Relaxed structures from a DFT study of the etch step *ZrF2 + *O + HF(g) → *ZrF2-F + *O-H (HF splitting its H-F bond; once the site has reacted with 2 HF) on bare monoclinic ZrO2(-111)

They can include metastable forms and reference structures, such as a clean host or a free molecule. Learned potentials proposed many of the starting structures, and made any amorphous part.

A slab (F2H2O72Zr36), relaxed in r2SCAN+rVV10 with the first 36 atoms held:
112
Lattice="11.9703 0 0 -4.9808 11.1149 0 0 0 25" pbc="T T F"
O 8.003 3.232 6
O 2.352 6.937 6
O -3.298 10.642 6
O 10.682 0.442 6.446
O 5.031 4.147 6.446
O -0.619 7.852 6.446
O 4.436 0.532 6.537
O -1.214 4.237 6.537
O 5.106 7.942 6.537
O 8.232 0.659 6.927
Zr 9.528 2.347 6.899
O 2.582 4.364 6.927
Zr 3.877 6.052 6.899
O -3.069 8.069 6.927
Zr -1.773 9.757 6.899
O 1.8 2.027 7.142
O 8.12 5.732 7.142
O 2.47 9.437 7.142
Zr 3.832 2.599 7.155
Zr -1.819 6.304 7.155
Zr 4.501 10.009 7.155
Zr 6.307 0.128 7.431
Zr 0.589 0.353 7.428
Zr 0.657 3.833 7.431
Zr 6.909 4.058 7.428
Zr 6.976 7.538 7.431
Zr 1.258 7.763 7.428
O 5.876 2.143 7.948
O 0.226 5.848 7.948
O 6.546 9.553 7.948
O -0.562 2.257 8.149
O 5.758 5.962 8.149
O 0.108 9.667 8.149
O 8.593 3.098 8.498
O 2.943 6.803 8.498
O -2.708 10.508 8.498
O 3.759 2.944 9.143
O -1.887 6.647 9.133
O 4.441 10.35 9.138
O 6.694 0.203 9.513
O 1.041 3.9 9.518
O 7.355 7.627 9.509
O 0.259 0.316 9.731
O 6.558 4.014 9.731
O 0.908 7.713 9.743
Zr 5.537 2.071 10.028
Zr 6.203 9.472 10.044
Zr -0.084 5.769 10.064
O 4.266 0.461 10.227
O 4.924 7.883 10.248
Zr -0.29 2.287 10.289
O -1.388 4.175 10.252
Zr 6.037 6.01 10.316
Zr 0.403 9.686 10.3
Zr 8.604 3.62 10.501
Zr -2.67 11.005 10.492
O 9.723 1.727 10.565
O 4.094 5.411 10.576
Zr 2.947 7.274 10.555
O -1.566 9.136 10.59
Zr 8.446 0.126 10.748
Zr -2.86 7.531 10.741
Zr 2.784 3.879 10.797
O 1.793 1.892 11.112
O 8.073 5.605 11.086
O 2.467 9.278 11.103
O 7.296 1.994 11.284
O 1.636 5.674 11.306
O -4.003 9.396 11.292
O 4.572 2.932 11.645
O -1.117 6.675 11.632
O 5.278 10.42 11.645
O 0.422 10.131 12.338
O -0.282 2.655 12.355
O 6.008 6.474 12.365
O 8.935 3.623 12.624
O -2.398 11.049 12.636
O 3.288 7.254 12.671
O 8.124 0.07 12.833
O 2.508 3.771 12.913
O -3.203 7.465 12.86
Zr 1.524 1.783 13.277
Zr 7.716 2.049 13.361
Zr 7.657 5.589 13.426
Zr 2.132 9.189 13.414
Zr -3.616 9.477 13.368
Zr 4.584 3.14 13.608
Zr -1.175 6.976 13.606
O 0.837 7.548 13.64
Zr 5.22 10.791 13.612
O 6.595 3.817 13.705
O 0.007 5.188 13.652
Zr 2.012 5.787 13.693
O 0.287 0.21 13.766
O 5.796 1.451 13.85
Zr -1.277 3.593 13.823
O 6.429 8.979 13.837
Zr -0.502 10.862 13.936
Zr 5.063 7.37 13.979
O 9.582 1.701 14.283
O 4.226 5.124 14.342
O -1.753 9.072 14.27
O 4.038 9.307 14.29
O 3.325 1.662 14.358
O -2.382 5.436 14.356
O 1.037 10.025 14.833
O 0.4 2.75 14.886
O 6.635 6.455 14.85
F 3.142 7.121 15.126
H 0.936 3.456 15.31
H 4.038 5.192 15.29
F 1.874 4.864 15.482

A slab (F3H3O72Zr36), relaxed in r2SCAN+rVV10 with the first 36 atoms held:
114
Lattice="11.9703 0 0 -4.9808 11.1149 0 0 0 25" pbc="T T F"
O 8.003 3.232 6
O 2.352 6.937 6
O -3.298 10.642 6
O 10.682 0.442 6.446
O 5.031 4.147 6.446
O -0.619 7.852 6.446
O 4.436 0.532 6.537
O -1.214 4.237 6.537
O 5.106 7.942 6.537
O 8.232 0.659 6.927
Zr 9.528 2.347 6.899
O 2.582 4.364 6.927
Zr 3.877 6.052 6.899
O -3.069 8.069 6.927
Zr -1.773 9.757 6.899
O 1.8 2.027 7.142
O 8.12 5.732 7.142
O 2.47 9.437 7.142
Zr 3.832 2.599 7.155
Zr -1.819 6.304 7.155
Zr 4.501 10.009 7.155
Zr 6.307 0.128 7.431
Zr 0.589 0.353 7.428
Zr 0.657 3.833 7.431
Zr 6.909 4.058 7.428
Zr 6.976 7.538 7.431
Zr 1.258 7.763 7.428
O 5.876 2.143 7.948
O 0.226 5.848 7.948
O 6.546 9.553 7.948
O -0.562 2.257 8.149
O 5.758 5.962 8.149
O 0.108 9.667 8.149
O 8.593 3.098 8.498
O 2.943 6.803 8.498
O -2.708 10.508 8.498
O -1.877 6.651 9.136
O 4.448 10.375 9.132
O 3.762 2.962 9.151
O 6.689 0.216 9.511
O 1.055 3.913 9.525
O 7.361 7.626 9.503
O 0.257 0.318 9.733
O 6.556 4.016 9.732
O 0.907 7.705 9.751
Zr 5.523 2.081 10.044
Zr 6.201 9.472 10.041
Zr -0.077 5.764 10.068
O 4.255 0.461 10.208
O -1.392 4.176 10.214
O 4.91 7.891 10.196
Zr -0.286 2.298 10.285
Zr 6.039 6.015 10.302
Zr 0.4 9.694 10.293
Zr 8.606 3.623 10.499
Zr 2.947 7.29 10.543
Zr -2.674 11 10.488
O 9.735 1.731 10.59
O 4.099 5.424 10.608
O -1.561 9.122 10.598
Zr 8.442 0.136 10.741
Zr -2.859 7.52 10.742
Zr 2.803 3.874 10.827
O 1.789 1.893 11.111
O 8.077 5.6 11.08
O 2.464 9.3 11.072
O 7.296 2.002 11.286
O -4.009 9.385 11.282
O 1.643 5.671 11.352
O 5.261 10.397 11.647
O 4.56 2.914 11.683
O -1.123 6.619 11.653
O -0.26 2.758 12.34
O 6.083 6.605 12.308
O 0.435 10.174 12.32
O 8.936 3.637 12.622
O 3.285 7.328 12.639
O -2.401 11.022 12.607
O 8.126 0.084 12.834
O -3.19 7.475 12.861
O 2.502 3.765 12.957
Zr 1.527 1.779 13.258
Zr 7.708 2.068 13.36
Zr 7.656 5.603 13.413
Zr 2.134 9.217 13.391
Zr -3.61 9.478 13.353
O 0.843 7.567 13.546
Zr -1.16 6.994 13.617
Zr 5.214 10.813 13.608
O 0.271 0.232 13.696
Zr 4.572 3.129 13.697
O 6.592 3.832 13.706
Zr 2.046 5.819 13.656
Zr -1.276 3.608 13.828
O 0.058 5.223 13.848
O 5.802 1.457 13.881
Zr 5.076 7.431 13.903
O 6.445 9.021 13.868
Zr -0.507 10.859 13.927
O 4.278 5.273 14.05
O 3.3 1.582 14.312
O 9.591 1.725 14.272
O -2.388 5.445 14.335
O -1.743 9.069 14.268
O 4.037 9.318 14.292
O 6.591 6.455 14.823
O 1.032 10.009 14.822
O 0.372 2.697 14.892
H 4.479 5.272 14.999
F 3.053 7.091 15.09
H 0.906 3.372 15.347
F 2.091 4.682 15.544
F 4.083 3.587 15.935
H 3.146 4.067 15.865

A slab (F3H3O72Zr36), relaxed in r2SCAN+rVV10 with the first 36 atoms held:
114
Lattice="11.9703 0 0 -4.9808 11.1149 0 0 0 25" pbc="T T F"
O 8.003 3.232 6
O 2.352 6.937 6
O -3.298 10.642 6
O 10.682 0.442 6.446
O 5.031 4.147 6.446
O -0.619 7.852 6.446
O 4.436 0.532 6.537
O -1.214 4.237 6.537
O 5.106 7.942 6.537
O 8.232 0.659 6.927
Zr 9.528 2.347 6.899
O 2.582 4.364 6.927
Zr 3.877 6.052 6.899
O -3.069 8.069 6.927
Zr -1.773 9.757 6.899
O 1.8 2.027 7.142
O 8.12 5.732 7.142
O 2.47 9.437 7.142
Zr 3.832 2.599 7.155
Zr -1.819 6.304 7.155
Zr 4.501 10.009 7.155
Zr 6.307 0.128 7.431
Zr 0.589 0.353 7.428
Zr 0.657 3.833 7.431
Zr 6.909 4.058 7.428
Zr 6.976 7.538 7.431
Zr 1.258 7.763 7.428
O 5.876 2.143 7.948
O 0.226 5.848 7.948
O 6.546 9.553 7.948
O -0.562 2.257 8.149
O 5.758 5.962 8.149
O 0.108 9.667 8.149
O 8.593 3.098 8.498
O 2.943 6.803 8.498
O -2.708 10.508 8.498
O 3.759 2.948 9.14
O -1.891 6.644 9.14
O 4.443 10.344 9.137
O 6.694 0.201 9.511
O 1.036 3.901 9.523
O 7.362 7.626 9.511
O 0.261 0.312 9.732
O 6.559 4.016 9.731
O 0.909 7.714 9.74
Zr 5.534 2.07 10.029
Zr 6.211 9.469 10.044
Zr -0.099 5.78 10.086
O 4.262 0.462 10.213
O 4.926 7.885 10.242
Zr -0.289 2.286 10.287
O -1.388 4.172 10.273
Zr 6.042 6.013 10.311
Zr 0.401 9.685 10.299
O 9.717 1.725 10.548
Zr 8.599 3.617 10.499
Zr 2.952 7.276 10.54
Zr -2.668 11.002 10.487
O 4.1 5.408 10.57
O -1.565 9.141 10.589
Zr 8.447 0.129 10.739
Zr 2.786 3.877 10.786
Zr -2.844 7.522 10.771
O 1.795 1.893 11.107
O 8.071 5.603 11.102
O 2.47 9.274 11.103
O 7.287 1.993 11.282
O 1.652 5.681 11.302
O -3.999 9.387 11.303
O 4.557 2.919 11.647
O 5.285 10.425 11.644
O -1.12 6.688 11.652
O 0.429 10.164 12.33
O -0.299 2.592 12.359
O 6.013 6.49 12.357
O 8.917 3.605 12.613
O -2.398 11.054 12.629
O 3.316 7.233 12.659
O 8.124 0.081 12.82
O 2.487 3.773 12.909
O -3.199 7.462 12.904
Zr 1.523 1.775 13.264
Zr 7.708 2.044 13.362
Zr 7.644 5.581 13.418
Zr 2.131 9.2 13.395
Zr -3.607 9.483 13.374
O 0.007 5.16 13.543
O 0.867 7.543 13.539
Zr 4.579 3.121 13.619
Zr 2.021 5.802 13.624
Zr 5.224 10.816 13.606
O 6.571 3.82 13.694
Zr -1.171 6.969 13.696
O 0.299 0.211 13.792
Zr -1.286 3.602 13.794
O 6.435 8.991 13.849
O 5.797 1.449 13.885
Zr -0.504 10.856 13.939
Zr 5.077 7.414 13.96
O 9.573 1.702 14.284
O -2.404 5.39 14.327
O -1.749 9.094 14.273
O 4.039 9.335 14.268
O 3.314 1.65 14.364
O 4.057 4.993 14.455
O 6.57 6.415 14.848
O 1.037 10.006 14.824
O 0.398 2.77 14.889
F 3.218 7.138 15.105
H 0.879 3.447 15.39
H 4.161 5.239 15.382
F 1.481 5.322 15.621
H 0.404 6.115 15.849
F -0.425 6.701 15.843
